Relaxed structures: Fm-3m Au(100) on Fddd Sc2S3(001)

9 cells of Au(100) on 2 of Sc2S3(001), with [013] along [110]; the film is strained by +3.3% and −2.4% in the plane and −0.6% along its normal. The learned potential PET-MAD placed the film on the substrate, for up to three pairs of terminations. DFT then relaxed up to 6 Å on each side of the interface, with the rest of the substrate held and the rest of the film rigid, and the same atoms of each slab alone.

The strained slab of Fm-3m Au(100) alone (Au54), relaxed in r2SCAN+rVV10:
54
Lattice="6.3706 0 0 -2.1913 12.0362 0 0 0 24" pbc="T T F"
Au 1.763 3.965 6.943
Au 2.949 1.3 6.963
Au 5.539 2.642 6.957
Au 4.331 5.321 6.957
Au 0.565 6.644 6.957
Au 3.144 7.999 6.96
Au -0.637 9.328 6.963
Au 1.952 10.663 6.965
Au -1.831 12.003 6.967
Au 4.838 0.633 8.975
Au 1.054 1.972 8.973
Au 3.647 3.308 8.967
Au -0.135 4.644 8.957
Au 2.447 5.983 8.971
Au 5.038 7.317 8.964
Au 1.251 8.655 8.971
Au 3.844 9.995 8.975
Au 0.061 11.332 8.976
Au 2.946 1.3 11.013
Au 5.533 2.643 11.015
Au 1.753 3.975 11.012
Au 4.342 5.313 11.008
Au 0.553 6.645 11.014
Au 3.143 7.982 11.011
Au -0.64 9.318 11.015
Au 1.949 10.657 11.015
Au -1.833 12 11.014
Au 4.835 0.626 13.045
Au 1.052 1.963 13.045
Au 3.64 3.3 13.045
Au -0.143 4.638 13.045
Au 2.445 5.975 13.045
Au 5.033 7.313 13.045
Au 1.251 8.65 13.045
Au 3.838 9.987 13.045
Au 0.056 11.325 13.045
Au 2.941 1.286 15.098
Au 5.529 2.623 15.098
Au 1.746 3.961 15.098
Au 4.334 5.298 15.098
Au 0.551 6.635 15.098
Au 3.139 7.973 15.098
Au -0.644 9.31 15.098
Au 1.944 10.647 15.098
Au -1.838 11.985 15.098
Au 4.833 0.619 17.124
Au 1.05 1.957 17.124
Au 3.638 3.294 17.124
Au -0.145 4.631 17.124
Au 2.443 5.969 17.124
Au 5.031 7.306 17.124
Au 1.249 8.643 17.124
Au 3.837 9.981 17.124
Au 0.054 11.318 17.124
